Relaxed crystal structures

Ti3V2Sb3 (P63/mcm), relaxed in PBEsol:
{"group": "P6_3/mcm", "cell": {"a": 7.822, "c": 5.241}, "sites": [["V", "4d", "1/3", "2/3", 0], ["Ti", "6g", 0.2452, 0, 0.25], ["Sb", "6g", 0.6092, 0, 0.25]]}

Sc5Sb3 (P63/mcm), relaxed in PBEsol:
{"group": "P6_3/mcm", "cell": {"a": 8.357, "c": 5.838}, "sites": [["Sc", "4d", "1/3", "2/3", 0], ["Sc", "6g", 0.2461, 0, 0.25], ["Sb", "6g", 0.6116, 0, 0.25]]}

Sc5ZnSb3 (P63/mcm), relaxed in PBEsol:
{"group": "P6_3/mcm", "cell": {"a": 8.532, "c": 5.898}, "sites": [["Sc", "4d", "1/3", "2/3", 0], ["Sc", "6g", 0.2689, 0, 0.25], ["Sb", "6g", 0.6181, 0, 0.25], ["Zn", "2b", 0, 0, 0]]}
